Relaxed point defects in MgZn3O4 (I-42m)

Each is one defect in a periodic cell, named by the atoms that it adds and removes. Nearby atoms may have rearranged, and its site needn't be the most stable one. Unless it was free, the lattice is the bulk crystal's, which may come from another functional.

One Mg vacancy (Mg9O40Zn30, charge -2), relaxed in r2SCAN+rVV10:
79
Lattice="4.5407 0 9.0772 -9.0814 4.5407 0 -4.5407 -9.0814 0" pbc="T T T"
Zn -6.796 -6.851 0.005
Mg -9.099 -4.531 0.01
Mg -4.512 -0.017 0.006
Zn -6.821 2.299 -0.001
O -10.191 -5.672 1.148
O -5.699 -5.651 1.136
O -3.431 -3.454 1.1
O -7.957 -3.404 1.128
O -10.173 -1.102 1.107
O -5.654 -1.145 1.121
O -7.922 1.108 1.131
O -3.438 1.134 1.149
O -3.309 -7.838 1.227
O -1.237 -1.235 1.213
Zn -4.547 -6.831 2.236
Zn -11.393 -4.54 2.237
Zn -2.228 0.007 2.229
Zn -9.066 2.309 2.211
Zn -6.823 -4.535 2.28
Zn -2.26 -4.545 2.252
Zn -9.11 -2.269 2.269
Zn -4.505 -2.292 2.251
Zn -6.792 -0.01 2.262
Zn -4.54 2.276 2.291
O -7.937 -5.676 3.435
O -3.392 -5.663 3.418
O -10.209 -3.405 3.43
O -5.677 -3.388 3.406
O -1.122 -3.41 3.402
O -7.924 -1.153 3.401
O -3.413 -1.145 3.412
O -5.687 1.135 3.42
O -1.169 1.17 3.425
O -7.93 3.385 3.422
Mg -2.277 -6.82 4.534
Zn -4.528 -4.534 4.538
Mg -6.8 -2.268 4.534
Mg -2.252 -2.268 4.501
Zn -9.08 -0.009 4.522
Zn -4.528 -0.002 4.539
Zn -0.005 0.01 4.506
Mg -6.815 2.262 4.538
Mg -6.808 -6.79 4.573
Zn -9.085 -4.531 4.568
O -3.423 -7.944 5.643
O -1.128 -5.689 5.643
O -1.149 -1.141 5.647
O -5.657 -5.658 5.664
O -7.914 -3.384 5.654
O -3.37 -3.383 5.656
O -5.678 -1.147 5.661
O -7.94 1.133 5.657
O -3.405 1.137 5.658
O -5.698 3.386 5.651
Zn -4.538 -6.812 6.816
Zn -2.274 -4.584 6.792
Zn -9.087 -2.333 6.849
Zn -4.519 -2.266 6.799
Zn -0.016 -2.281 6.788
Zn -6.813 -0.009 6.806
Zn -2.251 0.034 6.801
Zn 2.282 -0.008 6.833
Zn -6.832 -4.523 6.855
Zn -4.545 2.323 6.85
O -1.248 -7.868 7.856
O 1.127 -5.662 7.929
O -5.638 -3.383 7.944
O -1.141 -3.43 7.936
O 1.104 -1.161 7.93
O -3.39 -1.116 7.939
O -5.668 1.107 7.928
O -3.297 3.315 7.855
O -3.436 -5.646 7.964
O -1.09 1.103 7.964
Mg -0.017 -4.57 9.061
Zn -6.839 -2.287 9.073
Zn -2.267 -2.276 9.069
Zn 2.298 -2.259 9.064
Mg -4.519 0.021 9.061

One interstitial O atom (Mg10O41Zn30, charge -2), relaxed in r2SCAN+rVV10:
81
Lattice="4.5407 0 9.0772 -9.0814 4.5407 0 -4.5407 -9.0814 0" pbc="T T T"
Mg -9.061 -4.51 0.011
Zn -6.814 -2.282 0.015
Mg -4.492 -4.626 0.085
Zn -11.361 -2.21 0.091
O -10.118 -5.695 1.13
O -5.939 -5.661 1.092
O -12.467 -3.7 1.115
O -3.508 -3.158 1.099
O -1.148 -1.15 1.103
O -9.911 -1.064 1.147
O -5.75 -1.076 1.148
O -3.441 1.06 1.102
O -7.914 1.215 1.125
O -3.384 -5.699 1.175
O -7.957 -3.394 1.15
Zn -4.48 -6.787 2.233
Zn -2.331 -4.582 2.245
Zn -2.247 -0.002 2.245
Zn -11.3 -4.594 2.286
Zn -6.834 -4.514 2.31
Zn -9.049 -2.252 2.326
Zn -0.031 -2.267 2.266
Zn -4.606 -2.204 2.308
Zn -6.868 0.038 2.294
Zn -4.484 2.239 2.269
O -7.952 -5.7 3.446
O -10.213 -3.409 3.446
O -1.192 -3.406 3.384
O -3.389 -1.103 3.425
O -5.675 1.156 3.414
O -1.123 1.16 3.374
O -7.937 3.362 3.423
O -5.724 -3.353 3.465
O -7.917 -1.109 3.494
O -3.452 -5.666 3.712
Mg -6.765 -6.792 4.517
Zn -0.056 -4.525 4.544
Mg -2.3 -2.281 4.523
Zn -4.529 0.021 4.535
Zn 0 -0.005 4.491
Mg -6.811 2.264 4.532
Mg -2.279 -6.84 4.582
Zn -9.075 -4.555 4.554
Zn -4.581 -4.477 4.629
Mg -6.822 -2.238 4.613
O 1.117 -3.362 5.626
O -1.141 -1.157 5.625
O -3.355 1.153 5.631
O -3.422 -7.984 5.674
O -5.75 -5.656 5.716
O -1.168 -5.683 5.669
O -7.947 -3.42 5.673
O -3.407 -3.326 5.735
O -5.644 -1.11 5.67
O -5.691 3.38 5.66
Zn -4.567 -6.813 6.766
Zn -0.032 -6.821 6.799
Zn -2.27 -4.53 6.817
Zn -0.044 -2.313 6.81
Zn -2.231 0.006 6.767
Zn 2.245 -0.034 6.797
Zn -6.812 0.052 6.771
Zn -4.509 2.264 6.761
Zn -6.823 -4.496 6.875
Zn -4.558 -2.218 6.877
O -7.98 -1.085 7.718
O -1.157 -7.99 7.927
O -3.471 -5.658 7.899
O -3.352 -1.086 7.93
O 1.079 -1.127 7.902
O -1.123 1.127 7.942
O -5.641 1.155 7.918
O -3.417 3.379 7.923
O -5.684 -3.366 8.003
O -1.126 -3.441 7.987
Zn -2.341 -6.839 9.028
Zn 2.246 -2.266 9.035
Mg -4.456 0.072 9.048
Mg -4.566 4.487 9.044
Mg -0.04 -0.045 9.07
Zn -2.221 2.322 9.072

One interstitial O atom (Mg10O41Zn30, charge -1, atomic moments summing to 0.9 μB), loosely relaxed in r2SCAN+rVV10:
81
Lattice="4.5407 0 9.0772 -9.0814 4.5407 0 -4.5407 -9.0814 0" pbc="T T T"
Mg -9.069 -4.516 0.008
Zn -6.81 -2.282 0.009
Mg -4.527 -4.606 0.075
Zn -11.341 -2.222 0.065
O -10.152 -5.677 1.129
O -5.913 -5.662 1.106
O -12.467 -3.611 1.087
O -7.961 -3.394 1.138
O -3.466 -3.234 1.146
O -9.961 -1.08 1.132
O -5.724 -1.096 1.143
O -1.143 -1.139 1.118
O -3.447 1.076 1.112
O -7.917 1.196 1.128
O -3.369 -5.696 1.166
Zn -4.548 -6.792 2.236
Zn -2.293 -4.567 2.245
Zn -11.32 -4.571 2.277
Zn -6.851 -4.514 2.308
Zn -9.04 -2.254 2.315
Zn -0.019 -2.267 2.266
Zn -4.596 -2.211 2.311
Zn -6.843 0.031 2.288
Zn -2.262 0.006 2.256
Zn -4.508 2.253 2.269
O -7.965 -5.69 3.445
O -10.226 -3.391 3.429
O -1.178 -3.418 3.384
O -3.391 -1.113 3.429
O -5.679 1.154 3.419
O -1.134 1.158 3.393
O -7.937 3.378 3.415
O -5.713 -3.366 3.451
O -7.915 -1.114 3.474
O -3.423 -5.634 3.613
Mg -6.79 -6.792 4.526
Zn -9.092 -4.542 4.55
Zn -0.03 -4.533 4.547
Mg -2.287 -2.279 4.526
Zn -4.539 0.014 4.543
Zn 0 -0.001 4.505
Mg -6.815 2.267 4.536
Mg -2.277 -6.819 4.568
Zn -4.572 -4.484 4.61
Mg -6.818 -2.249 4.593
O 1.128 -3.38 5.647
O -1.133 -1.16 5.634
O -3.37 1.148 5.644
O -3.416 -7.96 5.666
O -5.73 -5.656 5.696
O -1.158 -5.678 5.674
O -7.95 -3.409 5.672
O -3.398 -3.347 5.716
O -5.66 -1.124 5.678
O -5.697 3.389 5.666
Zn -4.57 -6.812 6.776
Zn -0.036 -6.827 6.801
Zn -2.268 -4.529 6.824
Zn -0.03 -2.304 6.813
Zn -6.808 0.036 6.79
Zn -2.239 -0.001 6.771
Zn 2.24 -0.023 6.801
Zn -4.519 2.269 6.771
Zn -6.826 -4.508 6.851
Zn -4.546 -2.236 6.855
O -7.961 -1.125 7.797
O -1.16 -7.977 7.936
O -3.469 -5.654 7.904
O -3.361 -1.104 7.929
O 1.096 -1.137 7.928
O -5.649 1.147 7.934
O -1.126 1.123 7.941
O -3.416 3.39 7.929
O -5.691 -3.367 7.996
O -1.115 -3.438 7.984
Zn -2.348 -6.831 9.038
Mg -4.453 0.06 9.046
Mg -4.569 4.497 9.043
Zn 2.257 -2.27 9.059
Mg -0.033 -0.033 9.071
Zn -2.23 2.31 9.069

One interstitial Mg atom (Mg11O40Zn30, charge +2), loosely relaxed in r2SCAN+rVV10:
81
Lattice="4.5407 0 9.0772 -9.0814 4.5407 0 -4.5407 -9.0814 0" pbc="T T T"
Zn -2.274 -2.278 0.004
O -10.171 -5.691 1.092
O -12.442 -3.484 1.061
O -7.969 -3.41 1.053
O -10.174 -1.168 1.054
O -5.703 -1.077 1.08
O -1.145 -1.138 1.131
O -7.975 1.142 1.113
O -3.379 1.144 1.114
O -5.578 -5.618 1.157
O -3.464 -3.477 1.172
Zn -4.503 -7.106 2.246
Zn -11.291 -4.59 2.248
Zn -7.089 -4.577 2.249
Zn -9.072 -2.291 2.245
Mg -4.528 -4.548 2.33
Zn -1.963 -4.541 2.258
Zn -4.553 -1.988 2.26
Zn -6.86 0.026 2.261
Zn -2.259 0.014 2.256
Zn -4.573 2.212 2.253
Zn -9.039 2.321 2.263
O -7.981 -5.743 3.434
O -3.415 -5.653 3.369
O -5.647 -3.454 3.372
O -10.221 -3.397 3.384
O -1.078 -3.365 3.439
O -7.936 -1.174 3.385
O -3.361 -1.115 3.434
O -5.699 1.115 3.407
O -1.152 1.125 3.443
O -7.91 3.423 3.41
Mg -2.265 -6.81 4.511
Zn -9.13 -4.562 4.549
Mg -6.807 -2.302 4.507
Mg -2.227 -2.244 4.545
Mg -6.807 2.265 4.534
Zn -9.029 -0.019 4.56
Zn -4.548 0.015 4.561
Zn 0.036 -0.006 4.565
Mg -2.293 2.24 4.564
Zn -4.546 -4.544 4.874
O -1.134 -5.694 5.632
O -7.931 -3.437 5.613
O -5.673 -1.186 5.618
O -3.372 -7.921 5.658
O -5.714 -5.744 5.714
O -3.344 -3.357 5.682
O -1.123 -1.117 5.663
O -7.921 1.141 5.669
O -3.419 1.133 5.683
O -5.706 3.39 5.679
Zn -9.079 -2.318 6.746
Zn -4.503 -6.845 6.841
Zn -6.877 -4.567 6.82
Zn -2.223 -4.546 6.787
Zn -4.54 -2.242 6.817
Zn 0.035 -2.225 6.773
Zn -6.77 -0.023 6.755
Zn -2.261 0.008 6.799
Zn 2.271 0.005 6.82
Zn -4.577 2.246 6.812
O -3.36 -5.663 7.936
O -5.663 -3.447 7.882
O -1.116 -3.375 7.896
O -7.913 -1.186 7.866
O -3.402 -1.122 7.927
O -1.122 1.13 7.943
O -3.438 3.373 7.943
O -1.109 -7.943 7.953
O 1.138 -1.13 7.973
O -5.708 1.105 7.963
Mg 0.04 -4.548 8.838
Mg -4.55 -4.56 9.01
Zn -6.791 -2.309 9.011
Zn -2.261 -2.263 9.026
Mg -4.512 0.008 9.033
Mg -4.556 4.494 9.044
Zn -2.238 -6.801 9.068
Mg 0.014 0.032 9.053
Zn -2.269 2.264 9.059

One interstitial Zn atom (Mg10O40Zn31, charge +2), loosely relaxed in r2SCAN+rVV10:
81
Lattice="4.5407 0 9.0772 -9.0814 4.5407 0 -4.5407 -9.0814 0" pbc="T T T"
O -10.174 -5.688 1.094
O -5.595 -5.637 1.135
O -12.44 -3.475 1.063
O -3.448 -3.462 1.148
O -7.969 -3.412 1.054
O -10.172 -1.169 1.057
O -5.706 -1.082 1.082
O -1.141 -1.135 1.128
O -7.975 1.143 1.114
O -3.389 1.135 1.117
Zn -4.505 -7.081 2.238
Zn -11.297 -4.584 2.249
Zn -7.073 -4.583 2.239
Zn -9.069 -2.292 2.246
Zn -4.543 -1.998 2.248
Zn -1.979 -4.556 2.26
Zn -6.859 0.026 2.261
Zn -2.257 0.014 2.256
Zn -4.575 2.218 2.254
Zn -9.042 2.318 2.263
Zn -4.527 -4.541 2.36
O -7.975 -5.74 3.427
O -3.388 -5.677 3.398
O -10.212 -3.403 3.386
O -5.681 -3.424 3.391
O -1.089 -3.367 3.431
O -7.946 -1.161 3.388
O -3.363 -1.116 3.43
O -5.699 1.117 3.407
O -1.146 1.13 3.435
O -7.911 3.422 3.41
Mg -2.242 -6.831 4.532
Zn -9.118 -4.566 4.55
Mg -6.826 -2.277 4.524
Mg -2.23 -2.243 4.542
Mg -6.807 2.266 4.533
Zn -9.039 -0.007 4.562
Zn -4.548 0.015 4.557
Zn 0.035 -0.004 4.56
Mg -2.29 2.239 4.555
Zn -4.542 -4.552 4.872
O -1.131 -5.689 5.641
O -7.936 -3.43 5.622
O -5.673 -1.176 5.625
O -3.375 -7.925 5.663
O -5.719 -5.742 5.708
O -3.345 -3.357 5.68
O -1.124 -1.117 5.661
O -7.921 1.144 5.67
O -3.414 1.132 5.676
O -5.701 3.388 5.677
Zn -4.516 -6.848 6.835
Zn -6.876 -4.564 6.818
Zn -2.225 -4.543 6.793
Zn -9.076 -2.307 6.758
Zn -4.541 -2.243 6.815
Zn 0.031 -2.229 6.775
Zn -6.773 -0.017 6.762
Zn -2.264 0.005 6.797
Zn 2.273 0 6.815
Zn -4.568 2.246 6.806
O -1.107 -7.949 7.949
O -3.369 -5.667 7.931
O -5.662 -3.447 7.882
O -1.115 -3.379 7.902
O -7.913 -1.178 7.877
O -3.401 -1.124 7.928
O -1.127 1.128 7.943
O -3.437 3.375 7.942
O 1.136 -1.129 7.97
O -5.695 1.104 7.958
Mg 0.037 -4.549 8.863
Zn -2.266 -6.831 9.047
Mg -4.552 -4.56 9.012
Zn -6.786 -2.307 9.012
Zn -2.264 -2.267 9.028
Mg -4.509 0.005 9.037
Mg -4.547 4.5 9.047
Zn 2.289 -2.267 9.057
Mg 0.006 0.026 9.053
Zn -2.27 2.266 9.06

O in place of one Mg atom (Mg9O41Zn30, charge +2), loosely relaxed in r2SCAN+rVV10:
80
Lattice="4.5407 0 9.0772 -9.0814 4.5407 0 -4.5407 -9.0814 0" pbc="T T T"
Mg -4.555 -4.528 0.006
Mg -9.109 -0.048 0.012
O 0.018 0.025 0.393
O -10.228 -5.691 1.12
O -5.689 -5.649 1.13
O -7.973 -3.417 1.123
O -3.38 -3.378 1.113
O -10.286 -1.193 1.116
O -5.669 -1.134 1.113
O -7.972 1.103 1.115
O -3.42 1.148 1.113
O -3.641 -8.153 1.196
O -0.822 -0.794 1.196
Zn -11.308 -4.652 2.335
Zn -6.845 -4.521 2.281
Zn -2.276 -4.543 2.261
Zn -9.101 -2.285 2.263
Zn -4.551 -2.264 2.257
Zn -6.805 -0.024 2.258
Zn -2.34 0.15 2.345
Zn -8.971 2.213 2.324
Zn -4.55 2.274 2.282
Zn -4.675 -6.733 2.351
O -7.952 -5.683 3.42
O -3.408 -5.696 3.382
O -10.269 -3.412 3.39
O -5.672 -3.399 3.395
O -1.14 -3.374 3.368
O -7.964 -1.147 3.387
O -3.372 -1.131 3.366
O -5.691 1.128 3.401
O 1.145 -1.16 3.468
O -1.166 1.172 3.489
Mg -2.288 -6.812 4.536
Zn -9.1 -4.537 4.541
Zn -4.547 -4.536 4.538
Mg -6.819 -2.272 4.509
Mg -2.277 -2.268 4.526
Zn -9.086 -0.004 4.525
Zn -4.556 -0.024 4.53
Zn -0.015 -0.007 4.574
Mg -6.803 2.227 4.576
Mg -2.313 2.296 4.606
O -1.15 -5.673 5.642
O -7.951 -3.386 5.641
O -3.4 -3.401 5.65
O -3.41 -7.942 5.669
O -5.678 -5.662 5.677
O 1.125 -3.419 5.685
O -5.69 -1.163 5.657
O -1.168 -1.144 5.672
O -3.44 1.117 5.675
O -5.691 3.387 5.666
Zn -4.549 -6.812 6.811
Zn -6.847 -4.527 6.798
Zn -2.276 -4.535 6.805
Zn -9.087 -2.272 6.786
Zn -4.552 -2.295 6.805
Zn -0.028 -2.271 6.797
Zn -6.819 -0.036 6.796
Zn -2.298 -0.008 6.82
Zn 2.283 -0.002 6.795
Zn -4.566 2.265 6.815
O -1.25 -7.829 7.83
O -3.304 3.28 7.827
O -3.434 -5.652 7.941
O -3.44 -1.147 7.949
O 1.129 -1.11 7.941
O -1.127 1.109 7.938
O 1.099 -5.679 7.963
O -5.708 -3.429 7.959
O -1.134 -3.411 7.952
O -5.672 1.108 7.963
Zn 2.19 -2.338 8.936
Zn -6.848 -2.291 9.016
Zn -2.279 -6.786 9.063
Mg -4.561 -4.545 9.076
Zn -2.285 -2.274 9.072
Mg -0.006 0.001 9.075
Zn -2.279 2.244 9.062

O in place of one Mg atom (Mg9O41Zn30, charge -2), loosely relaxed in r2SCAN+rVV10:
80
Lattice="4.5407 0 9.0772 -9.0814 4.5407 0 -4.5407 -9.0814 0" pbc="T T T"
Zn -6.85 -6.825 0.005
Mg -9.108 -4.502 0.009
O -1.257 -0.521 0.545
O -5.726 -5.647 1.135
O -3.459 -3.471 1.071
O -7.958 -3.386 1.125
O -5.639 -1.154 1.093
O -10.154 -1.076 1.093
O -7.842 1.079 1.114
O -3.528 1.193 1.14
O -10.197 -5.63 1.158
O -12.366 -3.264 1.228
O -1.362 -1.678 1.602
Zn -4.551 -6.819 2.213
Zn -11.387 -4.502 2.246
Zn -2.265 -4.539 2.229
Zn -4.5 -2.292 2.231
Zn -2.283 0.097 2.21
Zn -6.835 -4.521 2.28
Zn -9.101 -2.241 2.263
Zn -6.728 -0.039 2.273
Zn -4.578 2.32 2.321
Zn -8.871 2.123 2.379
O -7.944 -5.653 3.446
O -3.395 -5.656 3.401
O -1.106 -3.485 3.447
O -10.193 -3.377 3.431
O -5.674 -3.377 3.391
O -7.897 -1.152 3.4
O -3.438 -1.108 3.382
O -5.698 1.154 3.444
O -1.169 1.174 3.409
O -7.881 3.398 3.456
Mg -2.256 -2.257 4.434
Mg -2.285 -6.81 4.525
Zn -4.52 -4.52 4.514
Mg -6.78 -2.265 4.535
Zn -4.524 0.014 4.545
Zn -0.01 0.015 4.497
Mg -6.806 -6.777 4.562
Zn -9.084 -4.503 4.581
Zn -9.052 -0.061 4.567
Mg -6.783 2.28 4.597
O -3.431 -7.94 5.626
O -1.146 -5.695 5.65
O -5.65 -5.642 5.639
O -3.369 -3.357 5.618
O -1.171 -1.141 5.602
O -7.899 -3.368 5.658
O -5.673 -1.131 5.659
O -7.933 1.133 5.664
O -3.403 1.161 5.654
O -5.677 3.418 5.688
Zn -0.07 -2.298 6.748
Zn -4.533 -6.795 6.792
Zn -2.303 -4.576 6.765
Zn -6.805 -4.511 6.845
Zn -9.074 -2.319 6.842
Zn -4.501 -2.251 6.781
Zn -6.796 0.001 6.812
Zn -2.244 0.041 6.774
Zn 2.269 0.009 6.859
Zn -4.508 2.359 6.872
O -1.3 -7.781 7.814
O -3.468 -5.614 7.949
O 1.134 -5.648 7.923
O -5.626 -3.353 7.93
O -1.167 -3.441 7.918
O 1.04 -1.167 7.875
O -3.379 -1.101 7.922
O -5.647 1.131 7.927
O -1.09 1.117 7.93
O -3.253 3.339 7.866
Mg -0.048 -4.585 9.041
Zn 2.236 -2.274 8.989
Zn -6.824 -2.266 9.065
Zn -2.272 -2.273 9.052
Mg -4.494 0.041 9.052
Mg 0.019 -0.003 9.054
Zn -2.232 2.318 9.071

O in place of one Mg atom (Mg9O41Zn30, charge +1, atomic moments summing to 0.9 μB), loosely relaxed in r2SCAN+rVV10:
80
Lattice="4.5407 0 9.0772 -9.0814 4.5407 0 -4.5407 -9.0814 0" pbc="T T T"
Mg -9.11 -4.543 0.002
Mg -4.548 -4.528 0.009
Mg -9.11 -0.053 0.009
O 0.008 0.015 0.421
O -10.235 -5.684 1.125
O -5.687 -5.644 1.13
O -7.978 -3.415 1.124
O -3.373 -3.376 1.112
O -10.289 -1.201 1.111
O -5.665 -1.132 1.108
O -7.974 1.102 1.105
O -3.423 1.15 1.114
O -3.636 -8.151 1.231
O -0.852 -0.827 1.221
Zn -6.804 -0.016 2.246
Zn -4.67 -6.742 2.347
Zn -11.319 -4.651 2.345
Zn -6.844 -4.522 2.281
Zn -2.271 -4.545 2.262
Zn -9.106 -2.288 2.269
Zn -4.546 -2.261 2.256
Zn -2.329 0.141 2.332
Zn -8.974 2.22 2.313
Zn -4.552 2.276 2.279
O -7.954 -5.681 3.421
O -3.406 -5.692 3.379
O -10.269 -3.409 3.4
O -5.674 -3.39 3.391
O -1.139 -3.375 3.366
O -7.961 -1.141 3.379
O -3.366 -1.135 3.366
O -5.693 1.125 3.4
O 1.145 -1.173 3.48
O -1.172 1.173 3.488
Mg -2.291 -6.806 4.542
Zn -9.103 -4.54 4.549
Zn -4.543 -4.532 4.535
Mg -6.82 -2.266 4.505
Mg -2.268 -2.267 4.525
Zn -9.086 -0.001 4.523
Zn -4.55 -0.026 4.527
Zn -0.017 -0.002 4.574
Mg -6.802 2.221 4.578
Mg -2.313 2.298 4.606
O -1.152 -5.662 5.637
O -7.95 -3.377 5.632
O -3.397 -3.391 5.648
O -3.413 -7.937 5.659
O -5.673 -5.657 5.66
O 1.13 -3.426 5.691
O -5.694 -1.163 5.655
O -1.161 -1.152 5.673
O -3.433 1.107 5.66
O -5.694 3.382 5.663
Zn -4.553 -6.808 6.807
Zn -6.843 -4.521 6.786
Zn -2.277 -4.537 6.806
Zn -9.087 -2.269 6.784
Zn -4.555 -2.296 6.804
Zn -0.021 -2.27 6.802
Zn -6.821 -0.045 6.806
Zn -2.294 -0.004 6.817
Zn 2.279 -0.002 6.79
Zn -4.563 2.26 6.809
O -1.265 -7.814 7.815
O -3.297 3.282 7.801
O -3.443 -5.639 7.943
O -3.438 -1.149 7.948
O 1.138 -1.119 7.949
O -1.12 1.106 7.938
O 1.104 -5.687 7.977
O -5.71 -3.422 7.963
O -1.129 -3.413 7.955
O -5.673 1.102 7.964
Zn -6.872 -2.326 9.04
Zn 2.219 -2.323 8.957
Zn -2.285 -6.78 9.062
Zn -2.285 -2.276 9.071
Mg 0.001 0.004 9.07
Zn -2.283 2.254 9.05

O in place of one Mg atom (Mg9O41Zn30, charge -1, atomic moments summing to 0.9 μB), loosely relaxed in r2SCAN+rVV10:
80
Lattice="4.5407 0 9.0772 -9.0814 4.5407 0 -4.5407 -9.0814 0" pbc="T T T"
Zn -6.79 -6.848 0.015
Mg -4.564 -4.573 0.002
Mg -9.102 -4.531 0.006
O -0.633 -0.118 0.611
O -10.201 -5.673 1.143
O -5.699 -5.658 1.148
O -7.961 -3.403 1.126
O -3.417 -3.433 1.113
O -10.174 -1.102 1.095
O -5.657 -1.144 1.112
O -7.936 1.12 1.101
O -3.451 1.13 1.141
O -3.275 -7.81 1.262
O -1.31 -1.227 1.275
Zn -4.573 -6.845 2.248
Zn -2.273 -4.591 2.25
Zn -6.799 -0.013 2.241
Zn -11.366 -4.538 2.251
Zn -6.833 -4.535 2.279
Zn -9.113 -2.272 2.264
Zn -4.544 -2.294 2.257
Zn -9.002 2.215 2.28
Zn -4.551 2.292 2.293
Zn -2.388 0.107 2.388
O -7.938 -5.682 3.435
O -3.405 -5.669 3.415
O -10.206 -3.403 3.436
O -5.687 -3.392 3.406
O -1.145 -3.394 3.372
O -3.433 -1.172 3.429
O -7.935 -1.137 3.388
O -5.7 1.133 3.403
O -7.949 3.391 3.405
O -1.179 1.166 3.451
Mg -2.281 -6.815 4.533
Zn -4.53 -4.532 4.536
Mg -6.814 -2.265 4.521
Mg -2.265 -2.282 4.524
Zn -9.087 -0.004 4.516
Zn -4.561 0.002 4.549
Zn -0.008 0.01 4.527
Mg -6.817 2.266 4.53
Mg -6.812 -6.771 4.6
Zn -9.08 -4.528 4.568
O -3.424 -7.942 5.638
O -1.138 -5.666 5.633
O -1.148 -1.15 5.644
O -7.95 1.145 5.648
O -3.411 1.121 5.64
O -5.702 3.383 5.642
O -5.645 -5.652 5.665
O -7.918 -3.378 5.651
O -3.374 -3.395 5.663
O -5.692 -1.151 5.659
Zn -4.533 -6.803 6.816
Zn -2.28 -4.581 6.81
Zn -6.827 -4.52 6.84
Zn -9.072 -2.29 6.814
Zn -4.525 -2.273 6.79
Zn -0.028 -2.283 6.79
Zn -6.83 -0.012 6.786
Zn -2.256 0.031 6.791
Zn 2.278 -0.003 6.8
Zn -4.543 2.314 6.821
O -1.269 -7.823 7.797
O -3.277 3.285 7.805
O 1.125 -5.651 7.939
O -5.645 -3.385 7.941
O -1.132 -3.429 7.948
O -3.39 -1.125 7.924
O 1.119 -1.149 7.933
O -5.669 1.11 7.923
O -1.092 1.098 7.946
O -3.434 -5.651 7.975
Zn 2.218 -2.349 8.984
Mg -4.516 0.004 9.039
Zn -2.265 2.307 9.049
Zn -6.833 -2.287 9.057
Zn -2.276 -2.278 9.062
Mg 0.012 -0.013 9.07

O in place of one Zn atom (Mg10O41Zn29, charge -2), loosely relaxed in r2SCAN+rVV10:
80
Lattice="4.5407 0 9.0772 -9.0814 4.5407 0 -4.5407 -9.0814 0" pbc="T T T"
Mg -9.015 -4.571 0.025
Mg -13.58 -4.545 0.037
Zn -6.817 -2.335 0.002
Mg -9.038 0.009 0.004
Zn -6.76 2.273 0.004
Mg -4.545 -4.591 0.097
Zn -11.335 -2.286 0.079
O -6.236 -5.476 0.59
O -12.332 -3.557 1.032
O -10.131 -5.721 1.137
O -3.383 -3.372 1.108
O -5.693 -1.179 1.139
O -1.095 -1.165 1.109
O -10.171 -1.082 1.13
O -3.462 1.002 1.113
O -7.903 1.121 1.13
O -7.976 -3.379 1.186
O -5.199 -5.547 1.746
Zn -2.308 -4.556 2.274
Zn -11.314 -4.53 2.274
Zn -4.545 -2.316 2.284
Zn -9.107 -2.238 2.303
Zn -6.805 -0.036 2.284
Zn -2.228 -0.034 2.274
Zn -4.493 2.219 2.274
Zn -9.032 2.28 2.269
Zn -6.81 -4.484 2.391
O -7.952 -5.698 3.425
O -1.087 -3.373 3.398
O -3.402 -1.201 3.414
O -5.648 1.089 3.413
O -7.854 3.352 3.421
O -10.182 -3.408 3.461
O -5.699 -3.304 3.517
O -7.944 -1.13 3.456
O -1.24 0.975 3.507
O -3.221 -5.525 3.595
Mg -6.756 -6.827 4.475
Zn -4.519 -4.538 4.525
Mg -2.245 -2.297 4.532
Zn -4.484 -0.033 4.544
Zn 0.027 -0.016 4.466
Mg -6.767 2.213 4.537
Mg -2.267 -6.82 4.553
Zn -9.046 -4.544 4.578
Zn -0.038 -4.538 4.561
Mg -6.826 -2.217 4.622
O -5.719 -5.663 5.642
O -3.377 -7.99 5.66
O -1.1 -5.717 5.721
O -7.921 -3.396 5.723
O -3.362 -3.371 5.714
O -1.106 -1.187 5.667
O -5.661 -1.111 5.717
O -7.907 1.115 5.672
O -3.37 1.142 5.657
O -5.65 3.346 5.656
Zn -4.598 -6.856 6.708
Zn -2.263 -4.568 6.833
Zn -4.515 -2.273 6.831
Zn 0.011 -2.31 6.8
Zn 2.272 -0.074 6.764
Zn -2.247 -0.032 6.759
Zn -4.487 2.254 6.807
Zn 0.017 -6.816 6.883
Zn -6.768 -4.537 6.864
Zn -6.812 -0.002 6.864
O -3.499 -5.722 7.848
O -1.112 -8.055 7.916
O 1.134 -1.156 7.937
O -1.119 1.089 7.932
O 1.148 -5.669 8.003
O -5.602 -3.418 7.975
O -1.09 -3.421 7.954
O -3.374 -1.122 7.963
O -5.627 1.125 7.952
O -3.388 3.381 7.954
Zn -2.442 -7.046 8.906
Zn 2.297 -2.276 9.067
Mg -0.049 -0.09 9.058
